Relaxed crystal structures

HfSiO4 (I41/amd), relaxed in SCAN:
{"group": "I4_1/amd", "origin": 2, "cell": {"a": 6.559, "c": 5.95}, "sites": [["Hf", "4a", 0, 0.75, 0.125], ["Si", "4b", 0, 0.25, 0.375], ["O", "16h", 0, 0.0653, 0.1943]]}
